Relaxed structures: Pnma TlAgTe(001) on P63/mmc MoSe2(0001)

2 cells of TlAgTe(001) on 9 of MoSe2(0001), with [1-10] along [11-20]; the film is strained by +1.8% and −1.4% in the plane and −0.6% along its normal. The learned potential PET-MAD placed the film on the substrate, for up to three pairs of terminations. DFT then relaxed up to 6 Å on each side of the interface, with the rest of the substrate held and the rest of the film rigid, and the same atoms of each slab alone.

The interface (24 Ag, 36 Mo, 72 Se, 24 Te and 24 Tl atoms), relaxed in r2SCAN+rVV10:
180
Lattice="9.9299 0 0 -4.9649 8.5995 0 0 0 61.44" pbc="T T F"
Se 1.66 0.955 6.545
Se 4.97 0.955 6.545
Se 8.28 0.955 6.545
Se 0.005 3.822 6.545
Se 3.315 3.822 6.545
Se 6.625 3.822 6.545
Se -1.65 6.688 6.545
Se 1.66 6.688 6.545
Se 4.97 6.688 6.545
Mo 0.003 1.91 8.2
Mo 3.313 1.91 8.2
Mo 6.623 1.91 8.2
Mo -1.652 4.777 8.2
Mo 1.658 4.777 8.2
Mo 4.968 4.777 8.2
Mo -3.307 7.643 8.2
Mo 0.003 7.643 8.2
Mo 3.313 7.643 8.2
Se 1.657 0.954 9.848
Se 4.967 0.954 9.848
Se 8.277 0.954 9.848
Se 0.002 3.82 9.848
Se 3.312 3.82 9.848
Se 6.622 3.82 9.848
Se -1.653 6.687 9.848
Se 1.657 6.687 9.848
Se 4.967 6.687 9.848
Se 0 1.911 13.133
Se 3.31 1.911 13.133
Se 6.62 1.911 13.133
Se -1.655 4.777 13.133
Se 1.655 4.777 13.133
Se 4.965 4.777 13.133
Se -3.31 7.644 13.133
Se 0 7.644 13.133
Se 3.31 7.644 13.133
Mo 1.655 0.956 14.793
Mo 4.965 0.956 14.793
Mo 8.275 0.956 14.793
Mo 0 3.822 14.793
Mo 3.31 3.822 14.793
Mo 6.62 3.822 14.793
Mo -1.655 6.689 14.793
Mo 1.655 6.689 14.793
Mo 4.965 6.689 14.793
Se 0 1.911 16.452
Se 3.31 1.911 16.452
Se 6.62 1.911 16.452
Se -1.655 4.777 16.452
Se 1.655 4.777 16.452
Se 4.965 4.777 16.452
Se -3.31 7.644 16.452
Se 0 7.644 16.452
Se 3.31 7.644 16.452
Se 1.655 0.956 19.696
Se 4.965 0.956 19.696
Se 8.275 0.956 19.696
Se 0 3.822 19.696
Se 3.31 3.822 19.696
Se 6.62 3.822 19.696
Se -1.655 6.689 19.696
Se 1.655 6.689 19.696
Se 4.965 6.689 19.696
Mo 0 1.911 21.355
Mo 3.31 1.911 21.355
Mo 6.62 1.911 21.355
Mo -1.655 4.777 21.355
Mo 1.655 4.777 21.355
Mo 4.965 4.777 21.355
Mo -3.31 7.644 21.355
Mo 0 7.644 21.355
Mo 3.31 7.644 21.355
Se 1.655 0.956 23.015
Se 4.965 0.956 23.015
Se 8.275 0.956 23.015
Se 0 3.822 23.015
Se 3.31 3.822 23.015
Se 6.62 3.822 23.015
Se -1.655 6.689 23.015
Se 1.655 6.689 23.015
Se 4.965 6.689 23.015
Se -0.007 1.895 26.247
Se 6.597 1.896 26.245
Se -1.67 4.777 26.245
Se 1.637 4.766 26.243
Se 4.942 4.767 26.245
Se 3.29 7.628 26.247
Se 3.295 1.894 26.264
Se -3.323 7.637 26.261
Se -0.021 7.639 26.262
Mo 1.641 0.943 27.921
Mo 4.951 0.946 27.926
Mo 8.26 0.948 27.893
Mo -0.017 3.811 27.895
Mo 3.284 3.809 27.909
Mo 6.607 3.812 27.89
Mo -1.673 6.681 27.918
Mo 1.631 6.67 27.908
Mo 4.95 6.678 27.907
Se 4.947 4.762 29.541
Se 3.287 7.633 29.541
Se -0.019 1.906 29.564
Se 3.292 1.904 29.585
Se 6.617 1.91 29.559
Se -1.668 4.764 29.561
Se 1.624 4.759 29.566
Se -3.328 7.632 29.587
Se -0.015 7.629 29.584
Tl 6.307 4.21 32.437
Tl 8.528 0.385 32.46
Te 3.358 5.692 32.823
Te 5.36 1.102 33.053
Ag -2.016 8.271 33.449
Ag 1.077 4.335 33.564
Te 1.183 1.628 34.329
Ag 3.76 3.209 34.3
Te -1.228 5.761 34.313
Ag 1.396 7.254 34.305
Tl 7.765 2.473 35.229
Tl 5.395 6.852 35.179
Tl 4.171 0.429 36.221
Tl 1.682 4.709 36.471
Te 5.036 3.796 36.803
Te 2.554 8.074 36.803
Ag 0.393 1.064 36.971
Ag -2.098 5.364 36.963
Ag 6.462 1.76 38.234
Ag 3.979 6.06 38.234
Te -0.862 3.203 38.422
Te -3.345 7.502 38.422
Tl 2.626 2.388 38.975
Tl 0.144 6.688 38.975
Tl 8.828 0.228 40.146
Tl 6.345 4.528 40.146
Te 5.344 1.048 40.7
Te 2.862 5.347 40.7
Ag 0.251 3.905 40.891
Ag -2.232 8.204 40.891
Ag 3.946 3.109 42.129
Ag 1.464 7.409 42.129
Te 1.346 1.67 42.315
Te -1.137 5.97 42.315
Tl 7.782 2.486 42.864
Tl 5.299 6.786 42.864
Tl 4.053 0.344 44.044
Tl 1.571 4.643 44.044
Te 5.071 3.819 44.593
Te 2.589 8.118 44.593
Ag 0.228 0.962 44.78
Ag -2.255 5.262 44.78
Ag 6.462 1.76 46.017
Ag 3.979 6.06 46.017
Te -0.862 3.203 46.205
Te -3.345 7.502 46.205
Tl 2.626 2.388 46.758
Tl 0.144 6.688 46.758
Tl 8.828 0.228 47.93
Tl 6.345 4.528 47.93
Te 5.344 1.048 48.483
Te 2.862 5.347 48.483
Ag 0.251 3.905 48.675
Ag -2.232 8.204 48.675
Ag 4.015 3.152 49.957
Ag 1.532 7.452 49.957
Te 1.297 1.628 50.142
Te -1.185 5.928 50.142
Tl 7.875 2.558 50.416
Tl 5.392 6.858 50.416
Tl 4.101 0.356 51.772
Tl 1.618 4.656 51.772
Te 4.913 3.674 52.594
Te 2.431 7.973 52.594
Ag 0.06 0.927 52.664
Ag -2.423 5.227 52.664
Ag 7.186 2.114 53.222
Ag 4.704 6.414 53.222
Te -0.485 3.485 54.119
Te -2.968 7.785 54.119
Tl 2.446 2.304 54.898
Tl -0.037 6.604 54.898

The strained slab of Pnma TlAgTe(001) alone (24 Ag, 24 Te and 24 Tl atoms), relaxed in r2SCAN+rVV10:
72
Lattice="9.9299 0 0 -4.9649 8.5995 0 0 0 36" pbc="T T F"
Tl 8.705 0.166 6.628
Tl 6.229 4.456 6.63
Te 5.73 1.307 7.324
Te 3.257 5.612 7.311
Ag -1.481 8.589 8.249
Ag 1.016 4.301 8.252
Te 1.202 1.544 8.847
Ag 3.851 3.099 8.77
Te -1.279 5.837 8.847
Ag 1.376 7.387 8.766
Tl 7.832 2.513 9.688
Tl 5.35 6.816 9.685
Tl 4.188 0.419 11.023
Tl 1.703 4.717 11.032
Te 5.039 3.782 11.32
Te 2.555 8.079 11.319
Ag 0.413 1.073 11.502
Ag -2.075 5.37 11.501
Ag 6.484 1.769 12.782
Ag 4.002 6.068 12.782
Te -0.84 3.211 12.971
Te -3.322 7.511 12.971
Tl 2.649 2.397 13.524
Tl 0.166 6.696 13.524
Tl 8.85 0.237 14.695
Tl 6.368 4.537 14.695
Te 5.367 1.056 15.249
Te 2.885 5.356 15.249
Ag 0.273 3.913 15.44
Ag -2.209 8.213 15.44
Ag 3.969 3.118 16.677
Ag 1.487 7.417 16.677
Te 1.368 1.679 16.864
Te -1.114 5.979 16.864
Tl 7.805 2.495 17.413
Tl 5.322 6.795 17.413
Tl 4.076 0.352 18.593
Tl 1.593 4.652 18.593
Te 5.094 3.827 19.141
Te 2.611 8.127 19.141
Ag 0.25 0.971 19.329
Ag -2.232 5.271 19.329
Ag 6.484 1.769 20.566
Ag 4.002 6.068 20.566
Te -0.84 3.211 20.754
Te -3.322 7.511 20.754
Tl 2.649 2.397 21.307
Tl 0.166 6.696 21.307
Tl 8.85 0.237 22.478
Tl 6.368 4.537 22.478
Te 5.367 1.056 23.032
Te 2.885 5.356 23.032
Ag 0.273 3.913 23.223
Ag -2.209 8.213 23.223
Ag 4.037 3.161 24.506
Ag 1.555 7.461 24.506
Te 1.32 1.637 24.691
Te -1.163 5.937 24.691
Tl 7.897 2.567 24.965
Tl 5.415 6.867 24.965
Tl 4.123 0.365 26.32
Tl 1.641 4.665 26.32
Te 4.936 3.682 27.143
Te 2.454 7.982 27.143
Ag 0.082 0.936 27.213
Ag -2.4 5.236 27.213
Ag 7.209 2.123 27.771
Ag 4.727 6.423 27.771
Te -0.463 3.494 28.668
Te -2.945 7.793 28.668
Tl 2.469 2.313 29.447
Tl -0.014 6.613 29.447

The interface (24 Ag, 36 Mo, 72 Se, 24 Te and 24 Tl atoms), relaxed in r2SCAN+rVV10:
180
Lattice="9.9299 0 0 -4.9649 8.5995 0 0 0 61.44" pbc="T T F"
Se 1.66 0.955 6.719
Se 4.97 0.955 6.719
Se 8.28 0.955 6.719
Se 0.005 3.822 6.719
Se 3.315 3.822 6.719
Se 6.625 3.822 6.719
Se -1.65 6.688 6.719
Se 1.66 6.688 6.719
Se 4.97 6.688 6.719
Mo 0.003 1.91 8.373
Mo 3.313 1.91 8.373
Mo 6.623 1.91 8.373
Mo -1.652 4.777 8.373
Mo 1.658 4.777 8.373
Mo 4.968 4.777 8.373
Mo -3.307 7.643 8.373
Mo 0.003 7.643 8.373
Mo 3.313 7.643 8.373
Se 1.657 0.954 10.022
Se 4.967 0.954 10.022
Se 8.277 0.954 10.022
Se 0.002 3.82 10.022
Se 3.312 3.82 10.022
Se 6.622 3.82 10.022
Se -1.653 6.687 10.022
Se 1.657 6.687 10.022
Se 4.967 6.687 10.022
Se 0 1.911 13.307
Se 3.31 1.911 13.307
Se 6.62 1.911 13.307
Se -1.655 4.777 13.307
Se 1.655 4.777 13.307
Se 4.965 4.777 13.307
Se -3.31 7.644 13.307
Se 0 7.644 13.307
Se 3.31 7.644 13.307
Mo 1.655 0.956 14.967
Mo 4.965 0.956 14.967
Mo 8.275 0.956 14.967
Mo 0 3.822 14.967
Mo 3.31 3.822 14.967
Mo 6.62 3.822 14.967
Mo -1.655 6.689 14.967
Mo 1.655 6.689 14.967
Mo 4.965 6.689 14.967
Se 0 1.911 16.626
Se 3.31 1.911 16.626
Se 6.62 1.911 16.626
Se -1.655 4.777 16.626
Se 1.655 4.777 16.626
Se 4.965 4.777 16.626
Se -3.31 7.644 16.626
Se 0 7.644 16.626
Se 3.31 7.644 16.626
Se 1.655 0.956 19.87
Se 4.965 0.956 19.87
Se 8.275 0.956 19.87
Se 0 3.822 19.87
Se 3.31 3.822 19.87
Se 6.62 3.822 19.87
Se -1.655 6.689 19.87
Se 1.655 6.689 19.87
Se 4.965 6.689 19.87
Mo 0 1.911 21.529
Mo 3.31 1.911 21.529
Mo 6.62 1.911 21.529
Mo -1.655 4.777 21.529
Mo 1.655 4.777 21.529
Mo 4.965 4.777 21.529
Mo -3.31 7.644 21.529
Mo 0 7.644 21.529
Mo 3.31 7.644 21.529
Se 1.655 0.956 23.189
Se 4.965 0.956 23.189
Se 8.275 0.956 23.189
Se 0 3.822 23.189
Se 3.31 3.822 23.189
Se 6.62 3.822 23.189
Se -1.655 6.689 23.189
Se 1.655 6.689 23.189
Se 4.965 6.689 23.189
Se 0.009 1.897 26.444
Se 3.326 1.892 26.407
Se 6.65 1.897 26.435
Se -1.639 4.77 26.436
Se 1.658 4.776 26.418
Se 4.995 4.783 26.418
Se -3.296 7.631 26.442
Se 0.012 7.625 26.433
Se 3.322 7.637 26.453
Mo 3.335 3.818 28.043
Mo 1.678 0.948 28.088
Mo 4.985 0.946 28.073
Mo 8.287 0.943 28.112
Mo 0.016 3.814 28.092
Mo 6.632 3.81 28.085
Mo -1.639 6.677 28.1
Mo 1.664 6.676 28.097
Mo 4.977 6.675 28.1
Se 0.028 1.905 29.749
Se 3.343 1.928 29.699
Se -1.65 4.758 29.746
Se 1.697 4.75 29.721
Se 4.974 4.757 29.746
Se -3.297 7.637 29.747
Se 6.624 1.905 29.759
Se 0.013 7.647 29.753
Se 3.314 7.619 29.782
Te 2.647 0.961 32.847
Te 0.254 5.442 32.784
Ag 2.581 6.839 32.79
Tl -3.071 6.301 33.067
Tl -0.561 2.059 33.165
Ag 4.874 2.288 33.369
Tl 2.698 4.073 34.571
Tl 0.307 8.157 34.669
Te 4.1 7.602 34.893
Te 6.675 3.361 34.982
Ag -0.668 4.899 35.329
Ag 1.698 0.492 35.375
Ag 5.217 5.402 36.342
Ag 7.741 1.084 36.357
Te 0.491 2.694 36.728
Te -2.02 6.95 36.767
Tl 4.083 1.878 37.194
Tl 1.635 6.183 37.281
Tl -2.148 4.018 38.388
Tl -4.63 8.318 38.388
Te 6.782 0.537 38.942
Te 4.299 4.837 38.942
Ag 1.688 3.394 39.133
Ag -0.795 7.694 39.133
Ag 5.384 2.599 40.37
Ag 2.901 6.899 40.37
Te 2.783 1.16 40.557
Te 0.3 5.46 40.557
Tl -0.711 1.976 41.106
Tl -3.193 6.276 41.106
Tl 3.008 4.133 42.286
Tl 0.525 8.433 42.286
Te 6.508 3.308 42.834
Te 4.026 7.608 42.834
Ag 1.665 0.452 43.022
Ag -0.818 4.752 43.022
Ag 7.899 1.25 44.259
Ag 5.416 5.549 44.259
Te 0.575 2.692 44.447
Te -1.908 6.992 44.447
Tl 4.063 1.877 45
Tl 1.581 6.177 45
Tl -2.148 4.018 46.171
Tl -4.63 8.318 46.171
Te 6.782 0.537 46.725
Te 4.299 4.837 46.725
Ag 1.688 3.394 46.916
Ag -0.795 7.694 46.916
Ag 5.384 2.599 48.154
Ag 2.901 6.899 48.154
Te 2.783 1.16 48.34
Te 0.3 5.46 48.34
Tl -0.711 1.976 48.89
Tl -3.193 6.276 48.89
Tl 2.957 4.107 50.012
Tl 0.475 8.406 50.012
Te 6.596 3.336 50.567
Te 4.114 7.636 50.567
Ag 1.754 0.531 50.887
Ag -0.728 4.831 50.887
Ag 7.771 1.156 52.056
Ag 5.288 5.456 52.056
Te 0.46 2.655 52.273
Te -2.023 6.955 52.273
Tl 4.361 2.06 52.587
Tl 1.879 6.359 52.587
Ag 2.244 3.71 53.902
Ag -0.239 8.01 53.902
Tl 7.63 3.919 54.262
Tl 5.148 8.219 54.262
Te 6.925 0.645 54.681
Te 4.443 4.944 54.681

The strained slab of Pnma TlAgTe(001) alone (24 Ag, 24 Te and 24 Tl atoms), relaxed in r2SCAN+rVV10:
72
Lattice="9.9299 0 0 -4.9649 8.5995 0 0 0 35.84" pbc="T T F"
Te 2.676 1.031 6.885
Te 0.193 5.331 6.886
Tl -0.518 2.058 7.365
Tl -3.001 6.357 7.365
Ag 4.857 2.29 7.678
Ag 2.372 6.588 7.684
Tl 2.724 3.921 8.924
Tl 0.239 8.224 8.923
Te 6.663 3.334 9.3
Te 4.181 7.634 9.302
Ag 1.823 0.553 9.486
Ag -0.66 4.853 9.487
Ag 7.793 1.122 10.674
Ag 5.31 5.421 10.674
Te 0.517 2.663 10.983
Te -1.965 6.963 10.983
Tl 4.125 1.865 11.538
Tl 1.643 6.164 11.536
Tl -2.134 3.996 12.668
Tl -4.616 8.296 12.668
Te 6.796 0.515 13.222
Te 4.313 4.815 13.222
Ag 1.702 3.373 13.413
Ag -0.78 7.672 13.413
Ag 5.398 2.577 14.651
Ag 2.915 6.877 14.651
Te 2.797 1.138 14.837
Te 0.314 5.438 14.837
Tl -0.697 1.954 15.386
Tl -3.179 6.254 15.386
Tl 3.022 4.111 16.566
Tl 0.54 8.411 16.566
Te 6.522 3.286 17.115
Te 4.04 7.586 17.115
Ag 1.679 0.43 17.302
Ag -0.804 4.73 17.302
Ag 7.913 1.228 18.539
Ag 5.43 5.527 18.539
Te 0.589 2.671 18.727
Te -1.893 6.97 18.727
Tl 4.077 1.855 19.28
Tl 1.595 6.155 19.28
Tl -2.134 3.996 20.451
Tl -4.616 8.296 20.451
Te 6.796 0.515 21.006
Te 4.313 4.815 21.006
Ag 1.702 3.373 21.197
Ag -0.78 7.672 21.197
Ag 5.398 2.577 22.434
Ag 2.915 6.877 22.434
Te 2.797 1.138 22.62
Te 0.314 5.438 22.62
Tl -0.697 1.954 23.17
Tl -3.179 6.254 23.17
Tl 2.971 4.085 24.293
Tl 0.489 8.384 24.293
Te 6.61 3.314 24.847
Te 4.128 7.614 24.847
Ag 1.768 0.509 25.168
Ag -0.714 4.809 25.168
Ag 7.785 1.134 26.336
Ag 5.302 5.434 26.336
Te 0.474 2.633 26.554
Te -2.009 6.933 26.554
Tl 4.375 2.038 26.868
Tl 1.893 6.338 26.868
Ag 2.258 3.688 28.182
Ag -0.225 7.988 28.182
Tl 7.644 3.897 28.543
Tl 5.162 8.197 28.543
Te 6.939 0.623 28.961
Te 4.457 4.923 28.961

The interface (24 Ag, 36 Mo, 72 Se, 24 Te and 24 Tl atoms), relaxed in r2SCAN+rVV10:
180
Lattice="9.9299 0 0 -4.9649 8.5995 0 0 0 64" pbc="T T F"
Se 1.66 0.955 6.965
Se 4.97 0.955 6.965
Se 8.28 0.955 6.965
Se 0.005 3.822 6.965
Se 3.315 3.822 6.965
Se 6.625 3.822 6.965
Se -1.65 6.688 6.965
Se 1.66 6.688 6.965
Se 4.97 6.688 6.965
Mo 0.003 1.91 8.62
Mo 3.313 1.91 8.62
Mo 6.623 1.91 8.62
Mo -1.652 4.777 8.62
Mo 1.658 4.777 8.62
Mo 4.968 4.777 8.62
Mo -3.307 7.643 8.62
Mo 0.003 7.643 8.62
Mo 3.313 7.643 8.62
Se 1.657 0.954 10.269
Se 4.967 0.954 10.269
Se 8.277 0.954 10.269
Se 0.002 3.82 10.269
Se 3.312 3.82 10.269
Se 6.622 3.82 10.269
Se -1.653 6.687 10.269
Se 1.657 6.687 10.269
Se 4.967 6.687 10.269
Se 0 1.911 13.554
Se 3.31 1.911 13.554
Se 6.62 1.911 13.554
Se -1.655 4.777 13.554
Se 1.655 4.777 13.554
Se 4.965 4.777 13.554
Se -3.31 7.644 13.554
Se 0 7.644 13.554
Se 3.31 7.644 13.554
Mo 1.655 0.956 15.213
Mo 4.965 0.956 15.213
Mo 8.275 0.956 15.213
Mo 0 3.822 15.213
Mo 3.31 3.822 15.213
Mo 6.62 3.822 15.213
Mo -1.655 6.689 15.213
Mo 1.655 6.689 15.213
Mo 4.965 6.689 15.213
Se 0 1.911 16.872
Se 3.31 1.911 16.872
Se 6.62 1.911 16.872
Se -1.655 4.777 16.872
Se 1.655 4.777 16.872
Se 4.965 4.777 16.872
Se -3.31 7.644 16.872
Se 0 7.644 16.872
Se 3.31 7.644 16.872
Se 1.655 0.956 20.117
Se 4.965 0.956 20.117
Se 8.275 0.956 20.117
Se 0 3.822 20.117
Se 3.31 3.822 20.117
Se 6.62 3.822 20.117
Se -1.655 6.689 20.117
Se 1.655 6.689 20.117
Se 4.965 6.689 20.117
Mo 0 1.911 21.776
Mo 3.31 1.911 21.776
Mo 6.62 1.911 21.776
Mo -1.655 4.777 21.776
Mo 1.655 4.777 21.776
Mo 4.965 4.777 21.776
Mo -3.31 7.644 21.776
Mo 0 7.644 21.776
Mo 3.31 7.644 21.776
Se 1.655 0.956 23.435
Se 4.965 0.956 23.435
Se 8.275 0.956 23.435
Se 0 3.822 23.435
Se 3.31 3.822 23.435
Se 6.62 3.822 23.435
Se -1.655 6.689 23.435
Se 1.655 6.689 23.435
Se 4.965 6.689 23.435
Se 0.036 1.909 26.685
Se 3.342 1.909 26.674
Se 6.657 1.904 26.669
Se -1.622 4.776 26.675
Se 1.683 4.78 26.671
Se 4.996 4.784 26.666
Se -3.277 7.648 26.683
Se 0.033 7.639 26.671
Se 3.342 7.645 26.682
Mo 1.692 0.957 28.343
Mo 5.006 0.95 28.324
Mo 8.307 0.956 28.339
Mo 0.035 3.822 28.335
Mo 3.345 3.831 28.321
Mo 6.643 3.816 28.321
Mo -1.62 6.689 28.333
Mo 1.685 6.688 28.335
Mo 4.996 6.686 28.335
Se 0.033 1.914 30.001
Se 3.364 1.925 29.97
Se 6.65 1.911 29.992
Se -1.639 4.769 29.975
Se 1.696 4.776 29.986
Se 4.997 4.775 29.99
Se -3.276 7.639 29.996
Se 0.033 7.648 29.99
Se 3.341 7.642 29.997
Tl -0.019 5.567 32.916
Tl 2.275 1.136 32.958
Te 5.326 0.074 34.071
Te 2.873 4.316 34.057
Ag 0.684 3.092 35.206
Ag -1.808 7.408 35.212
Ag 3.668 1.955 35.663
Ag 1.171 6.22 35.68
Te -1.6 4.65 35.808
Te 0.862 0.337 35.868
Tl 7.447 1.276 36.325
Tl 4.967 5.562 36.319
Tl 1.363 3.472 37.974
Tl -1.123 7.785 37.975
Te 4.746 2.587 38.19
Te 2.256 6.88 38.186
Ag 7.419 4.092 38.406
Ag 4.912 8.375 38.449
Ag 6.135 0.543 39.654
Ag 3.652 4.843 39.654
Te 8.741 1.986 39.842
Te 6.258 6.286 39.842
Tl 2.3 1.171 40.395
Tl -0.183 5.471 40.395
Tl 6.018 3.312 41.566
Tl 3.536 7.611 41.566
Te 2.535 4.131 42.12
Te 0.053 8.431 42.12
Ag -0.076 2.688 42.312
Ag -2.558 6.988 42.312
Ag 3.62 1.893 43.549
Ag 1.137 6.192 43.549
Te 1.019 0.454 43.736
Te -1.464 4.753 43.736
Tl 7.455 1.27 44.285
Tl 4.973 5.569 44.285
Tl 1.244 3.427 45.465
Tl -1.238 7.727 45.465
Te 4.744 2.602 46.013
Te 2.262 6.902 46.013
Ag 7.348 4.046 46.201
Ag 4.866 8.346 46.201
Ag 6.135 0.543 47.438
Ag 3.652 4.843 47.438
Te 8.741 1.986 47.626
Te 6.258 6.286 47.626
Tl 2.3 1.171 48.179
Tl -0.183 5.471 48.179
Tl 6.018 3.312 49.35
Tl 3.536 7.611 49.35
Te 2.535 4.131 49.904
Te 0.053 8.431 49.904
Ag -0.076 2.688 50.095
Ag -2.558 6.988 50.095
Ag 3.686 1.934 51.339
Ag 1.204 6.233 51.339
Te 1.022 0.441 51.567
Te -1.461 4.741 51.567
Tl 7.544 1.331 51.755
Tl 5.061 5.631 51.755
Tl 1.246 3.414 53.4
Tl -1.236 7.713 53.4
Te 4.591 2.479 53.965
Ag 7.203 4.004 53.979
Te 2.109 6.779 53.965
Ag 4.72 8.304 53.979
Ag 6.871 0.93 54.537
Ag 4.389 5.23 54.537
Te -0.874 2.203 55.665
Te -3.357 6.503 55.665
Tl 6.364 3.513 57.01
Tl 3.882 7.813 57.01

The strained slab of Pnma TlAgTe(001) alone (24 Ag, 24 Te and 24 Tl atoms), relaxed in r2SCAN+rVV10:
72
Lattice="9.9299 0 0 -4.9649 8.5995 0 0 0 38.4" pbc="T T F"
Tl 2.599 1.327 7.19
Tl 0.121 5.629 7.186
Te 5.374 0.058 8.463
Te 2.889 4.356 8.466
Ag 0.671 3.1 9.517
Ag -1.804 7.398 9.517
Te 0.876 0.344 10.089
Ag 3.536 1.871 10.084
Te -1.614 4.643 10.086
Ag 1.052 6.174 10.082
Tl 7.475 1.282 10.696
Tl 4.991 5.584 10.697
Tl 1.384 3.489 12.285
Tl -1.101 7.789 12.288
Te 4.76 2.59 12.523
Te 2.276 6.889 12.522
Ag 7.471 4.117 12.723
Ag 4.988 8.417 12.724
Ag 6.157 0.551 13.979
Ag 3.675 4.851 13.979
Te 8.763 1.994 14.167
Te 6.281 6.293 14.167
Tl 2.322 1.179 14.72
Tl -0.161 5.478 14.72
Tl 6.04 3.319 15.891
Tl 3.558 7.619 15.891
Te 2.557 4.138 16.445
Te 0.075 8.438 16.445
Ag -0.054 2.696 16.636
Ag -2.536 6.995 16.636
Ag 3.642 1.9 17.874
Ag 1.159 6.2 17.874
Te 1.041 0.461 18.06
Te -1.442 4.761 18.06
Tl 7.477 1.277 18.61
Tl 4.995 5.577 18.61
Tl 1.266 3.434 19.79
Tl -1.216 7.734 19.79
Te 4.766 2.61 20.338
Te 2.284 6.909 20.338
Ag 7.37 4.053 20.526
Ag 4.888 8.353 20.526
Ag 6.157 0.551 21.762
Ag 3.675 4.851 21.762
Te 8.763 1.994 21.95
Te 6.281 6.293 21.95
Tl 2.322 1.179 22.503
Tl -0.161 5.478 22.503
Tl 6.04 3.319 23.674
Tl 3.558 7.619 23.674
Te 2.557 4.138 24.229
Te 0.075 8.438 24.229
Ag -0.054 2.696 24.42
Ag -2.536 6.995 24.42
Ag 3.708 1.941 25.664
Ag 1.226 6.241 25.664
Te 1.044 0.448 25.892
Te -1.439 4.748 25.892
Tl 7.566 1.338 26.08
Tl 5.083 5.638 26.08
Tl 1.268 3.421 27.724
Tl -1.214 7.721 27.724
Te 4.613 2.486 28.29
Ag 7.225 4.011 28.304
Te 2.131 6.786 28.29
Ag 4.743 8.311 28.304
Ag 6.894 0.937 28.862
Ag 4.411 5.237 28.862
Te -0.852 2.21 29.99
Te -3.334 6.51 29.99
Tl 6.386 3.52 31.334
Tl 3.904 7.82 31.334
